Relaxed surfaces of CuRh2 (P-3m1)

Miller indices refer to the conventional cell with roughly a = 2.7 Å, c = 12.8 Å. A slab's termination, or an adsorbate's site, needn't be the most stable one. Unless it was free, the lattice is the bulk crystal's, which may come from another functional.

A (10-12) slab (10 Cu and 20 Rh atoms), relaxed in r2SCAN:
30
Lattice="2.666 0 0 0 13.5929 0 0 0 23.09" pbc="T T F"
Rh 0 2.876 7.237
Rh 1.333 5.193 7.191
Rh 0 7.503 7.192
Rh 1.333 9.805 7.225
Cu 1.333 0.567 7.358
Cu 0 12.025 7.393
Rh 1.333 6.757 9.347
Rh 0 9.097 9.345
Rh 1.333 2.113 9.392
Rh 0 4.438 9.36
Cu 0 13.444 9.45
Cu 1.333 11.323 9.452
Rh 0 5.988 11.527
Rh 1.333 8.296 11.511
Cu 0 10.563 11.536
Rh 0 1.375 11.578
Rh 1.333 3.683 11.563
Cu 1.333 12.701 11.554
Cu 1.333 9.82 13.64
Cu 0 11.942 13.638
Rh 1.333 0.574 13.745
Rh 0 2.915 13.743
Rh 1.333 5.233 13.73
Rh 0 7.558 13.698
Cu 0 9.105 15.731
Cu 1.333 11.239 15.697
Rh 1.333 2.169 15.898
Rh 0 4.478 15.899
Rh 1.333 6.795 15.853
Rh 0 13.459 15.864

A (0001) slab (2 Cu and 4 Rh atoms), relaxed in r2SCAN:
6
Lattice="2.666 0 0 -1.333 2.3088 0 0 0 25.1556" pbc="T T F"
Cu 0 1.539 7.205
Rh 0 0 9.297
Rh 1.333 0.77 11.479
Rh 0 1.539 13.677
Rh 0 0 15.859
Cu 1.333 0.77 17.951

A (11-26) slab (20 Cu and 40 Rh atoms), relaxed in r2SCAN:
60
Lattice="4.6176 0 0 0 15.0801 0 0 0 24.6105" pbc="T T F"
Rh 4.604 2.645 7.281
Rh 0.733 5.207 7.292
Rh 1.497 7.753 7.33
Rh 2.315 10.274 7.369
Cu 3.775 15.057 7.478
Cu 3.038 12.686 7.583
Rh 3.046 4.486 8.237
Rh 2.302 1.916 8.281
Rh 3.791 7.028 8.281
Rh 4.585 9.563 8.302
Cu 0.745 12.037 8.417
Cu 1.494 14.43 8.375
Rh 0.035 1.206 9.464
Rh 0.777 3.764 9.461
Rh 1.527 6.324 9.494
Rh 2.296 8.895 9.52
Cu 3.106 11.334 9.627
Cu 3.907 13.73 9.571
Rh 2.335 0.494 10.564
Rh 3.084 3.063 10.59
Rh 3.829 5.622 10.599
Rh 4.586 8.198 10.632
Cu 0.757 10.677 10.644
Cu 1.565 13.058 10.615
Rh 0.78 2.37 11.735
Rh 1.521 4.924 11.733
Rh 0.036 14.898 11.741
Rh 2.272 7.477 11.761
Cu 3.062 9.984 11.797
Cu 3.877 12.371 11.753
Cu 1.555 11.693 12.814
Rh 2.345 14.2 12.849
Rh 3.096 1.673 12.878
Rh 3.837 4.227 12.876
Rh 4.582 6.779 12.869
Cu 0.741 9.306 12.857
Rh 0.788 0.975 14.012
Rh 1.534 3.533 14.02
Rh 2.283 6.102 14.046
Cu 3.053 8.619 13.995
Cu 3.86 10.999 13.967
Rh 0.032 13.479 13.978
Cu 0.711 7.947 15.039
Cu 1.511 10.343 14.983
Rh 3.091 0.272 15.116
Rh 3.841 2.833 15.149
Rh 4.582 5.39 15.147
Rh 2.321 12.782 15.09
Cu 3.123 7.246 16.236
Cu 3.872 9.639 16.193
Rh 2.315 4.681 16.33
Rh 0.033 12.114 16.309
Rh 0.826 14.649 16.33
Rh 1.572 2.11 16.373
Cu 1.579 8.991 17.027
Cu 0.842 6.619 17.133
Rh 2.303 11.403 17.241
Rh 3.884 1.389 17.319
Rh 0.014 3.952 17.329
Rh 3.121 13.924 17.281

A (20-23) slab (20 Cu and 40 Rh atoms), relaxed in r2SCAN:
60
Lattice="2.666 0 0 1.333 26.4906 0 0 0 25.2544" pbc="T T F"
Rh 1.333 8.574 7.422
Cu 2.666 10.753 7.478
Rh 2.666 6.315 7.582
Rh 1.333 4.023 7.767
Rh 2.666 1.733 7.994
Cu 2.666 25.951 8.283
Rh 2.666 21.629 8.43
Cu 1.333 23.844 8.457
Rh 1.333 19.336 8.574
Rh 2.666 17.041 8.747
Rh 1.333 14.745 8.968
Cu 2.666 12.474 9.219
Cu 1.333 10.343 9.514
Rh 2.666 8.1 9.606
Rh 1.333 5.77 9.794
Rh 2.666 3.464 9.989
Rh 1.333 1.154 10.202
Cu 1.333 25.405 10.421
Rh 1.333 21.083 10.596
Cu 2.666 23.302 10.56
Rh 2.666 18.752 10.779
Rh 1.333 16.439 10.967
Rh 2.666 14.124 11.174
Cu 1.333 11.88 11.44
Cu 2.666 9.749 11.649
Rh 1.333 7.486 11.832
Rh 2.666 5.186 12.027
Rh 1.333 2.896 12.244
Rh 2.666 0.6 12.438
Cu 2.666 24.836 12.568
Cu 1.333 22.712 12.686
Rh 2.666 20.458 12.816
Rh 1.333 18.162 13.01
Rh 2.666 15.872 13.227
Rh 1.333 13.571 13.423
Cu 2.666 11.309 13.606
Cu 1.333 9.178 13.814
Rh 2.666 6.934 14.08
Rh 1.333 4.619 14.287
Rh 2.666 2.306 14.475
Cu 1.333 24.246 14.695
Rh 2.666 26.465 14.658
Cu 2.666 22.143 14.833
Rh 1.333 19.904 15.052
Rh 2.666 17.594 15.265
Rh 1.333 15.288 15.46
Rh 2.666 12.958 15.648
Cu 1.333 10.714 15.74
Cu 2.666 8.584 16.035
Rh 1.333 6.312 16.286
Rh 2.666 4.017 16.508
Rh 1.333 1.721 16.68
Cu 2.666 23.704 16.798
Rh 1.333 25.919 16.824
Cu 1.333 21.597 16.971
Rh 2.666 19.324 17.261
Rh 1.333 17.035 17.487
Rh 2.666 14.743 17.672
Cu 2.666 10.304 17.776
Rh 1.333 12.484 17.832

A (01-14) slab (12 Cu and 24 Rh atoms), relaxed in r2SCAN:
36
Lattice="2.666 0 0 0 15.7713 0 0 0 23.8081" pbc="T T F"
Rh 0 5.165 7.238
Rh 0 7.842 7.217
Rh 0 2.504 7.289
Rh 0 15.647 7.313
Cu 0 10.616 7.376
Cu 0 13.106 7.465
Rh 1.333 6.522 9.05
Rh 1.333 9.202 9.026
Rh 1.333 1.179 9.137
Rh 1.333 3.856 9.099
Cu 1.333 11.868 9.127
Cu 1.333 14.385 9.192
Rh 0 7.864 10.942
Rh 0 10.528 10.915
Cu 0 13.181 10.949
Rh 0 2.53 11.016
Rh 0 5.201 10.97
Cu 0 15.693 11.028
Rh 1.333 9.219 12.838
Rh 1.333 11.889 12.792
Cu 1.333 14.498 12.78
Cu 1.333 1.238 12.859
Rh 1.333 3.892 12.893
Rh 1.333 6.556 12.866
Cu 0 0.034 14.616
Cu 0 2.551 14.681
Rh 0 10.563 14.709
Rh 0 13.24 14.671
Rh 0 5.217 14.782
Rh 0 7.897 14.758
Cu 1.333 1.313 16.343
Cu 1.333 3.804 16.432
Rh 1.333 11.915 16.519
Rh 1.333 14.543 16.495
Rh 1.333 6.577 16.591
Rh 1.333 9.254 16.57

A (01-12) slab (10 Cu and 20 Rh atoms), relaxed in r2SCAN:
30
Lattice="2.666 0 0 0 13.5929 0 0 0 25.2615" pbc="T T F"
Rh 0 9.122 7.318
Rh 1.333 4.739 8.018
Cu 0 11.71 8.143
Rh 1.333 7.302 8.569
Cu 0 0.48 8.885
Rh 0 2.947 9.324
Rh 1.333 9.922 9.38
Rh 0 5.579 10.093
Cu 1.333 12.437 10.174
Rh 0 8.114 10.806
Cu 1.333 1.237 10.891
Rh 1.333 3.707 11.516
Rh 0 10.668 11.572
Rh 1.333 6.302 12.258
Cu 0 13.183 12.271
Cu 0 1.979 12.99
Rh 1.333 8.859 13.004
Rh 0 4.493 13.689
Rh 1.333 11.454 13.745
Cu 1.333 0.331 14.37
Rh 0 7.048 14.456
Cu 1.333 2.724 15.088
Rh 0 9.582 15.168
Rh 1.333 5.24 15.882
Rh 0 12.214 15.937
Cu 0 1.088 16.377
Rh 1.333 7.859 16.692
Cu 0 3.451 17.118
Rh 1.333 10.423 17.243
Rh 0 6.04 17.943

A (20-23) slab (20 Cu and 40 Rh atoms), relaxed in r2SCAN:
60
Lattice="2.666 0 0 1.333 26.4906 0 0 0 25.3124" pbc="T T F"
Rh 2.666 4.492 7.25
Rh 1.333 2.259 7.455
Cu 2.666 0.011 7.748
Cu 2.666 24.395 7.949
Rh 1.333 22.184 7.951
Rh 2.666 19.894 8.103
Rh 1.333 17.599 8.287
Rh 2.666 15.296 8.522
Cu 1.333 13.009 8.826
Rh 1.333 8.665 9.016
Cu 2.666 10.89 9.009
Rh 2.666 6.392 9.101
Rh 1.333 4.071 9.436
Rh 2.666 1.723 9.674
Cu 2.666 25.978 9.89
Rh 2.666 21.663 10.123
Cu 1.333 23.878 10.059
Rh 1.333 19.334 10.311
Rh 2.666 17.027 10.51
Rh 1.333 14.715 10.73
Cu 2.666 12.465 10.964
Cu 1.333 10.349 11.112
Rh 2.666 8.113 11.187
Rh 1.333 5.81 11.391
Rh 2.666 3.488 11.661
Rh 1.333 1.178 11.893
Cu 1.333 25.422 12.054
Cu 2.666 23.304 12.2
Rh 1.333 21.046 12.345
Rh 2.666 18.75 12.547
Rh 1.333 16.459 12.766
Rh 2.666 14.162 12.968
Cu 1.333 11.905 13.113
Cu 2.666 9.787 13.258
Rh 1.333 7.54 13.419
Rh 2.666 5.23 13.651
Rh 1.333 2.908 13.922
Rh 2.666 0.605 14.125
Cu 2.666 24.86 14.201
Cu 1.333 22.743 14.349
Rh 2.666 20.493 14.583
Rh 1.333 18.181 14.802
Rh 2.666 15.874 15.001
Rh 1.333 13.546 15.189
Cu 2.666 11.33 15.254
Cu 1.333 9.23 15.423
Rh 2.666 6.994 15.638
Rh 1.333 4.646 15.877
Rh 2.666 2.326 16.211
Rh 1.333 0.052 16.297
Cu 1.333 24.318 16.303
Cu 2.666 22.199 16.487
Rh 1.333 19.913 16.791
Rh 2.666 17.609 17.025
Rh 1.333 15.314 17.21
Cu 1.333 10.814 17.363
Rh 2.666 13.024 17.361
Cu 2.666 8.707 17.565
Rh 1.333 6.458 17.858
Rh 2.666 4.226 18.062

A (21-32) slab (24 Cu and 48 Rh atoms), relaxed in r2SCAN:
72
Lattice="7.0535 0 0 -2.0153 12.9031 0 0 0 23.8763" pbc="T T F"
Rh -0.033 3.033 7.306
Rh 5.511 5.224 7.28
Rh 4.036 7.416 7.267
Rh 2.517 9.619 7.283
Cu 1.488 0.87 7.5
Cu 1.005 11.765 7.486
Rh 1.528 7.346 8.05
Rh 4.57 2.927 8.095
Rh 3.033 5.129 8.061
Rh 0.022 9.526 8.079
Cu 6.075 0.77 8.188
Cu -1.473 11.655 8.217
Rh 0.549 5.047 8.842
Rh -0.981 7.253 8.847
Rh 4.566 9.433 8.84
Rh 2.055 2.858 8.901
Cu 3.569 0.696 8.976
Cu 3.075 11.573 8.958
Rh 6.563 2.714 9.814
Rh 5.048 4.928 9.788
Rh 3.524 7.117 9.775
Rh 2.003 9.343 9.77
Cu 1.025 0.568 9.897
Cu 0.509 11.466 9.875
Rh 0.971 6.99 10.631
Rh -0.542 9.206 10.631
Cu 5.549 0.46 10.681
Rh 4.019 2.595 10.671
Rh 2.5 4.801 10.658
Cu 5.018 11.344 10.681
Cu 3.04 0.353 11.527
Rh 1.518 2.494 11.538
Rh -0.006 4.695 11.52
Rh 5.524 6.896 11.506
Rh 4.014 9.094 11.49
Cu 2.519 11.246 11.499
Rh 1.505 8.993 12.338
Cu -0.017 11.134 12.349
Cu 0.504 0.241 12.377
Rh 6.062 2.393 12.387
Rh 4.552 4.591 12.37
Rh 3.029 6.792 12.356
Cu 5.059 0.143 13.195
Rh 3.565 2.281 13.245
Rh 2.052 4.496 13.246
Rh 0.523 6.686 13.218
Rh -0.996 8.891 13.205
Cu 4.528 11.027 13.195
Cu 2.513 0.021 14.001
Cu 1.998 10.919 13.98
Rh 1.02 2.143 14.106
Rh -0.501 4.369 14.101
Rh 5.029 6.559 14.088
Rh 3.514 8.773 14.062
Cu -0.546 10.791 14.9
Cu 4.986 12.817 14.919
Rh 5.51 2.053 15.036
Rh 4.004 4.234 15.03
Rh 2.474 6.44 15.035
Rh 0.968 8.629 14.975
Cu 4.002 10.717 15.689
Cu 2.481 12.735 15.659
Rh 3.001 1.961 15.797
Rh 1.495 4.141 15.827
Rh -0.01 6.358 15.816
Rh 5.506 8.56 15.781
Cu 1.535 10.617 16.376
Cu 0.002 12.624 16.391
Rh 0.506 1.868 16.593
Rh 6.04 4.07 16.61
Rh 4.566 6.263 16.597
Rh 3.056 8.453 16.57

A (10-15) slab (12 Cu and 24 Rh atoms), relaxed in r2SCAN:
36
Lattice="2.666 0 0 1.333 17.2252 0 0 0 25.6046" pbc="T T F"
Rh 2.666 2.284 7.271
Rh 1.333 4.417 8.067
Cu 1.333 15.718 8.284
Rh 1.333 0.68 8.878
Rh 2.666 6.55 8.908
Cu 1.333 12.205 9.254
Rh 1.333 8.706 9.749
Rh 2.666 2.852 9.778
Cu 2.666 14.216 9.843
Rh 1.333 5.038 10.621
Cu 2.666 10.72 10.718
Rh 1.333 16.385 10.671
Rh 1.333 1.34 11.511
Rh 2.666 7.243 11.459
Cu 1.333 12.723 11.606
Rh 2.666 3.529 12.352
Cu 1.333 9.292 12.371
Rh 2.666 14.835 12.415
Rh 1.333 5.689 13.19
Cu 2.666 11.233 13.233
Rh 1.333 16.996 13.253
Cu 2.666 7.801 13.998
Rh 1.333 1.959 14.093
Rh 1.333 13.282 14.145
Rh 2.666 4.14 14.933
Cu 1.333 9.804 14.886
Rh 2.666 15.486 14.983
Rh 2.666 0.447 15.826
Cu 1.333 6.308 15.761
Rh 2.666 11.819 15.856
Cu 2.666 8.32 16.351
Rh 1.333 2.62 16.726
Rh 1.333 13.975 16.697
Cu 2.666 4.806 17.32
Rh 2.666 16.108 17.537
Rh 2.666 1.015 18.333

A (11-25) slab (18 Cu and 36 Rh atoms), relaxed in r2SCAN:
54
Lattice="4.6176 0 0 2.3088 14.4175 0 0 0 24.8089" pbc="T T F"
Rh 0.709 4.057 7.296
Rh 4.577 1.499 7.473
Cu 6.098 13.32 7.841
Rh 4.625 8.542 8.081
Cu 5.367 10.962 8.117
Rh 3.849 6.01 8.204
Rh 3.037 3.434 8.288
Rh 2.294 0.875 8.528
Cu 3.82 12.759 8.801
Cu 3.071 10.379 9.014
Rh 2.294 7.907 9.087
Rh 1.54 5.407 9.319
Rh 0.77 2.838 9.527
Rh 4.645 0.263 9.751
Cu 6.219 12.158 10.031
Rh 4.605 7.355 10.332
Cu 5.419 9.782 10.255
Rh 3.831 4.775 10.505
Rh 3.08 2.204 10.734
Rh 4.634 14.053 10.934
Cu 3.87 11.561 11.14
Cu 3.068 9.202 11.348
Rh 2.283 6.717 11.522
Rh 1.525 4.149 11.712
Rh 0.774 1.606 11.917
Rh 2.339 13.488 12.129
Cu 6.182 10.983 12.301
Cu 5.362 8.609 12.508
Rh 4.588 6.104 12.68
Rh 3.843 3.568 12.892
Rh 3.092 1.026 13.096
Rh 4.643 12.875 13.287
Cu 3.859 10.39 13.461
Cu 3.056 8.031 13.669
Rh 2.292 5.539 13.875
Rh 1.537 2.97 14.075
Rh 0.787 0.399 14.304
Rh 2.321 12.237 14.477
Cu 6.125 9.81 14.554
Cu 5.325 7.434 14.778
Rh 4.59 4.912 15.058
Rh 3.848 2.336 15.281
Rh 5.386 14.185 15.49
Rh 4.632 11.685 15.722
Cu 3.855 9.213 15.795
Cu 3.107 6.833 16.008
Rh 2.324 4.3 16.28
Rh 1.58 1.74 16.521
Rh 3.077 13.582 16.605
Cu 1.559 8.63 16.691
Rh 2.301 11.05 16.728
Cu 5.446 6.272 16.968
Rh 4.659 3.675 17.336
Rh 3.908 1.117 17.513

A (21-33) slab (24 Cu and 48 Rh atoms), relaxed in r2SCAN:
72
Lattice="7.0535 0 0 0.5038 13.0498 0 0 0 24.4888" pbc="T T F"
Rh 7.005 2.973 7.458
Cu 1.419 0.811 7.551
Rh 5.507 5.152 7.565
Rh 4.034 7.349 7.686
Rh 2.514 9.555 7.835
Cu 6.062 0.648 8.227
Rh 4.564 2.807 8.242
Cu 1.011 11.686 8.169
Rh 3.032 5.017 8.34
Rh 1.527 7.237 8.463
Rh 7.076 9.415 8.63
Cu 5.585 11.542 8.896
Cu 3.561 0.515 8.959
Rh 2.058 2.693 9.04
Rh 0.548 4.884 9.112
Rh 6.069 7.085 9.254
Rh 4.569 9.27 9.375
Cu 3.089 11.401 9.621
Cu 1.052 0.333 9.901
Rh 6.566 2.497 9.945
Rh 5.049 4.711 10.051
Rh 3.523 6.896 10.17
Rh 2.003 9.119 10.302
Cu 0.495 11.223 10.561
Cu 5.551 0.188 10.674
Rh 4.022 2.325 10.785
Rh 2.496 4.524 10.907
Rh 0.97 6.713 11.013
Rh 6.511 8.926 11.154
Cu 5.021 11.062 11.337
Cu 3.05 0.028 11.478
Rh 1.519 2.165 11.65
Rh 7.049 4.368 11.766
Rh 5.525 6.57 11.887
Rh 4.014 8.761 12.001
Cu 2.517 10.913 12.135
Cu 1.01 12.911 12.354
Rh 6.063 2.013 12.488
Rh 4.552 4.204 12.602
Rh 3.028 6.406 12.723
Rh 1.504 8.609 12.838
Cu 7.026 10.747 13.011
Cu 5.559 12.762 13.152
Rh 3.566 1.848 13.335
Rh 2.053 4.061 13.475
Rh 0.527 6.25 13.581
Rh 6.054 8.449 13.704
Cu 4.525 10.586 13.815
Cu 3.032 12.601 13.928
Rh 1.02 1.655 14.187
Rh 6.553 3.878 14.318
Rh 5.027 6.063 14.438
Rh 3.51 8.277 14.544
Cu 1.971 10.441 14.588
Cu 7.491 12.423 14.868
Rh 5.507 1.504 15.114
Rh 4.007 3.689 15.235
Rh 2.475 5.89 15.377
Rh 0.965 8.081 15.449
Cu 6.516 10.259 15.53
Cu 4.996 12.282 15.593
Rh 3 1.359 15.859
Rh 1.496 3.537 16.025
Rh 7.045 5.757 16.149
Rh 5.512 7.967 16.247
Cu 4.015 10.126 16.262
Cu 2.515 12.138 16.319
Rh 0.509 1.219 16.654
Rh 6.043 3.425 16.803
Rh 4.569 5.622 16.924
Cu 1.604 9.963 16.938
Rh 3.071 7.801 17.031
